Relaxed point defects in Sb8Se9S3 (P-1)

Each is one defect in a periodic cell, named by the atoms that it adds and removes. Nearby atoms may have rearranged, and its site needn't be the most stable one. Unless it was free, the lattice is the bulk crystal's, which may come from another functional.

One interstitial Si atom (S12Sb32Se36Si, charge +2), loosely relaxed in r2SCAN+rVV10:
81
Lattice="3.9864 -0.0752 11.9269 7.8904 11.5431 -0.0121 -7.9058 11.5371 0.0012" pbc="T T T"
Sb -0.985 20.981 0.326
Sb -4.932 9.471 0.355
Sb -0.977 9.546 0.396
Sb 2.839 9.453 0.35
Se -0.994 4.229 0.65
S 2.946 4.347 0.597
S 2.956 15.896 0.574
Se -0.998 15.738 0.654
S 0.964 10.773 1.439
S 0.966 22.279 1.365
Se 4.891 10.831 1.523
Se -2.992 10.896 1.583
Sb -3.026 6.07 1.702
Sb -3.051 17.603 1.699
Sb 0.976 6.162 1.778
Sb 0.987 17.704 1.765
Se -1.032 7.947 2.505
Se 2.946 7.956 2.55
Se -1.031 19.477 2.489
Se 2.942 19.51 2.536
Sb 6.947 12.564 2.74
Se 1.204 2.461 3.397
Se 4.821 14.027 3.382
Se 0.972 13.718 3.478
Se -2.875 13.753 3.517
Sb -4.863 12.041 4.206
Sb 2.998 12.075 4.176
Sb -1.003 11.774 4.29
Se -0.952 5.165 4.462
Se -0.963 16.642 4.484
Se 2.952 16.646 4.544
Se 3.025 5.108 4.58
Si 6.897 11.472 5.089
Se 1.064 9.997 5.34
Se 0.872 21.669 5.339
S -2.962 10.157 5.417
S 5.133 10.275 5.419
Sb 0.987 3.834 5.742
Sb -2.909 15.238 5.74
Sb 0.974 15.229 5.686
Sb 4.989 15.42 5.75
Sb -0.949 7.85 6.245
Sb 6.916 7.582 6.331
Sb 3.049 7.656 6.325
Sb 2.961 19.187 6.331
S -0.959 12.832 6.526
Se 2.979 1.501 6.608
S 6.956 12.906 6.624
Se 3.005 13.028 6.595
Se 1.023 6.431 7.483
Se 4.953 17.926 7.501
Se 4.971 6.313 7.612
Se 0.996 17.881 7.567
Sb 0.997 11.109 7.706
Sb -2.903 11.179 7.673
Sb 4.967 11.144 7.823
Sb 8.909 11.052 7.861
Se -0.981 9.283 8.464
Se 3.028 9.323 8.458
Se 6.912 9.254 8.484
Se 2.987 20.833 8.455
Se 1.022 3.411 9.431
Se 1.007 14.925 9.441
Se 4.995 3.42 9.469
Se 4.994 14.967 9.467
Sb 2.991 5.188 10.202
Sb 2.98 16.714 10.204
Sb 7.011 5.279 10.293
Sb 7.011 16.848 10.28
Se -0.942 12.002 10.406
Se 6.933 12.004 10.418
S 10.879 12.117 10.489
S 2.992 12.137 10.566
Se 4.964 7.16 11.333
Se 4.96 18.692 11.314
S 1.01 7.012 11.389
S 1.004 18.546 11.393
Sb 4.939 1.8 11.557
Sb 1.038 13.384 11.629
Sb 4.924 13.405 11.602
Sb 8.949 13.353 11.572

One interstitial Si atom (S12Sb32Se36Si, charge +4), relaxed in r2SCAN+rVV10:
81
Lattice="3.9864 -0.0752 11.9269 7.8904 11.5431 -0.0121 -7.9058 11.5371 0.0012" pbc="T T T"
Sb 2.81 9.476 0.248
Sb -4.889 9.532 0.271
Sb -0.989 9.543 0.267
Sb -0.815 20.993 0.254
S 3.001 4.27 0.53
Se -0.953 15.729 0.638
S 2.947 15.992 0.609
Se -1.005 4.29 0.67
S -6.869 10.764 1.328
S 0.954 10.752 1.347
Se -2.93 10.893 1.522
Sb -3.043 17.306 1.541
Se 4.875 10.864 1.551
Sb 0.769 6.001 1.714
Sb 1.24 17.539 1.7
Sb -2.994 6.241 1.767
Se -0.983 7.984 2.454
Se -1.082 19.574 2.537
Se 2.955 19.562 2.499
Se 3.01 8.021 2.57
Si 4.917 9.167 3.1
Se 4.955 13.764 3.423
Se 0.958 2.131 3.508
Se -2.958 13.704 3.482
Se 0.966 13.707 3.483
Sb 6.937 11.901 4.238
Sb 2.917 12.016 4.168
Sb -1.049 11.806 4.303
Sb -4.911 11.868 4.261
Se -0.953 5.155 4.402
Se -0.996 16.628 4.434
Se 2.954 5.048 4.471
Se 2.931 16.669 4.466
S 4.937 9.763 5.097
Se 0.998 9.991 5.352
Se 0.971 21.52 5.358
S -2.971 10.138 5.456
Sb 0.968 3.782 5.646
Sb 4.945 15.308 5.583
Sb -2.964 15.211 5.671
Sb 0.954 15.321 5.652
Sb 6.901 7.646 6.288
Sb -0.996 7.733 6.344
Sb 2.988 7.697 6.311
Sb 2.984 19.273 6.408
S 6.756 12.726 6.546
S -0.991 12.864 6.524
Se 2.938 1.458 6.602
Se 3.049 12.938 6.597
Se 4.925 6.307 7.522
Se 0.985 6.38 7.535
Se 4.947 17.858 7.547
Se 0.981 17.908 7.56
Sb 8.843 11.049 7.725
Sb 0.953 11.072 7.708
Sb -2.933 11.181 7.691
Sb 4.948 11.407 8.085
Se 6.773 9.331 8.402
Se 3.059 9.386 8.405
Se -1.008 9.274 8.497
Se 2.959 20.86 8.534
Se 1.033 3.507 9.449
Se 1.061 14.915 9.413
Se 4.974 3.405 9.5
Se 5.075 14.969 9.509
Sb 3.004 16.715 10.142
Sb 3.087 5.266 10.159
Sb -0.836 16.785 10.187
Sb 7.04 16.945 10.233
Se -0.951 12.06 10.395
Se 7.02 12.013 10.479
S 3.052 12.147 10.525
S 10.85 12.136 10.575
Se 5.04 7.151 11.342
S 1.026 18.446 11.34
S 1.025 7.062 11.389
Se 4.915 18.761 11.359
Sb 8.991 13.505 11.539
Sb 4.958 1.788 11.638
Sb 1.055 13.372 11.624
Sb 4.953 13.374 11.637

One interstitial Si atom (S12Sb32Se36Si), loosely relaxed in r2SCAN+rVV10:
81
Lattice="3.9864 -0.0752 11.9269 7.8904 11.5431 -0.0121 -7.9058 11.5371 0.0012" pbc="T T T"
Sb 2.933 9.578 0.054
Sb -0.935 9.539 0.252
Sb -4.936 9.633 0.321
Sb -0.891 21.144 0.341
S 2.971 4.479 0.514
Se -0.973 15.812 0.601
S 2.987 15.98 0.592
Se -0.93 4.276 0.655
S 1.023 10.828 1.196
S -6.855 10.855 1.435
Se 4.966 10.955 1.444
Se -2.955 10.974 1.49
Sb 1.05 6.347 1.634
Sb -3.039 17.738 1.619
Sb -2.984 6.157 1.684
Sb 1.007 17.747 1.727
Se 3.017 8.173 2.292
Se -1 19.561 2.45
Se -0.988 8.068 2.452
Se 2.981 19.569 2.474
Se 0.931 13.607 3.435
Se 1.372 2.271 3.519
Se 4.943 13.72 3.483
Se -2.876 13.619 3.557
Se 2.548 5.744 4.122
Sb -4.859 11.793 4.164
Sb 3.013 11.921 4.181
Sb -0.933 11.755 4.27
Sb 6.87 11.84 4.337
Se -1.114 16.553 4.4
Se 2.843 16.603 4.355
Se -1.032 5.034 4.459
Si 2.292 3.722 5.098
S 5.051 10.213 5.316
Se 0.975 21.462 5.308
Se 1.042 9.872 5.355
S -2.878 9.828 5.54
Sb 0.868 15.292 5.562
Sb 4.83 15.385 5.618
Sb -3.069 14.919 5.867
Sb 6.875 7.482 6.155
Sb 3.077 7.672 6.154
Sb -1.038 7.854 6.237
Sb 2.946 19.249 6.286
S 6.982 12.845 6.547
Se 3.044 1.194 6.62
S -0.964 12.643 6.56
Se 2.94 12.907 6.585
Sb 0.214 4.108 6.671
Se 4.908 6.175 7.394
Se 0.941 17.805 7.418
Se 4.91 17.866 7.44
Se 1.12 6.47 7.541
Sb 8.842 10.889 7.731
Sb -2.882 10.995 7.733
Sb 1.061 10.998 7.725
Sb 5.005 11.114 7.652
Se 6.869 9.141 8.364
Se 3.099 9.272 8.427
Se -0.911 9.128 8.518
Se 2.93 20.697 8.51
Se 5.035 3.47 9.441
Se 1.034 15.005 9.382
Se 5.039 15.025 9.428
Se 1.118 3.445 9.515
Sb 3.039 5.251 10.2
Sb 7.081 5.378 10.191
Sb 3.044 16.807 10.15
Se 7.019 12.15 10.303
Sb 7.036 16.882 10.27
Se -0.93 12.079 10.357
S 3.062 0.636 10.535
S 3.001 12.228 10.466
Se 5 7.387 11.125
S 1.062 18.626 11.27
Se 4.989 18.727 11.267
S 1.06 7.06 11.357
Sb 4.952 13.436 11.545
Sb 4.987 1.936 11.575
Sb 1.067 13.45 11.564
Sb 9.017 13.296 11.703

One interstitial Si atom (S12Sb32Se36Si, charge +3, atomic moments summing to 0.5 μB), loosely relaxed in r2SCAN+rVV10:
81
Lattice="3.9864 -0.0752 11.9269 7.8904 11.5431 -0.0121 -7.9058 11.5371 0.0012" pbc="T T T"
Sb 2.802 9.517 0.239
Sb -4.894 9.523 0.265
Sb -0.995 9.551 0.259
Sb -0.826 20.993 0.263
S 2.978 4.323 0.554
Se -0.97 15.75 0.649
S 2.939 15.988 0.617
Se -1.003 4.279 0.676
S -6.865 10.763 1.32
S 0.937 10.775 1.343
Se -2.947 10.894 1.52
Se 4.878 10.88 1.562
Sb -3.056 17.336 1.561
Sb 0.786 6.025 1.711
Sb 1.239 17.536 1.71
Sb -2.985 6.239 1.769
Se -0.99 7.999 2.451
Se 2.957 19.56 2.501
Se 2.997 8.047 2.572
Se -1.075 19.598 2.55
Si 4.912 9.183 3.124
Se 4.956 13.782 3.433
Se 0.995 2.146 3.459
Se -2.95 13.696 3.484
Se 0.947 13.72 3.454
Sb -4.899 11.869 4.249
Sb 2.907 12.053 4.203
Sb -1.038 11.811 4.299
Sb 6.959 11.957 4.256
Se -0.956 5.137 4.408
Se -1.007 16.628 4.418
Se 2.963 5.058 4.452
Se 2.927 16.65 4.479
S 4.926 9.787 5.136
Se 1.013 9.984 5.356
S -2.961 10.133 5.446
Se 0.971 21.513 5.352
Sb 0.971 3.754 5.628
Sb 4.939 15.283 5.614
Sb -2.959 15.253 5.655
Sb 0.953 15.281 5.651
Sb 6.917 7.646 6.3
Sb -0.993 7.716 6.332
Sb 2.972 7.695 6.342
Sb 2.984 19.272 6.396
S 6.859 12.825 6.528
S -0.979 12.85 6.526
Se 2.945 1.439 6.599
Se 3.006 13.014 6.596
Se 0.966 6.341 7.524
Se 4.931 6.294 7.518
Se 1.002 17.881 7.539
Se 4.948 17.864 7.547
Sb 0.989 11.072 7.709
Sb 8.858 11.071 7.702
Sb -2.916 11.166 7.686
Sb 4.991 11.151 7.966
Se 6.873 9.232 8.467
Se -0.994 9.27 8.482
Se 2.994 9.291 8.493
Se 2.968 20.864 8.519
Se 1.043 14.933 9.441
Se 4.982 3.414 9.501
Se 1.018 3.492 9.46
Se 5.048 14.989 9.493
Sb 3.072 5.254 10.168
Sb 2.991 16.726 10.153
Sb -0.84 16.816 10.202
Sb 7.02 16.924 10.236
Se 6.986 12.026 10.418
Se -0.944 12.057 10.387
S 3.004 12.16 10.509
S 10.849 12.137 10.571
Se 5.019 7.179 11.336
S 1.03 7.056 11.392
S 1.013 18.478 11.356
Se 4.911 18.762 11.371
Sb 4.96 1.783 11.625
Sb 4.941 13.345 11.593
Sb 1.055 13.361 11.648
Sb 8.991 13.497 11.562
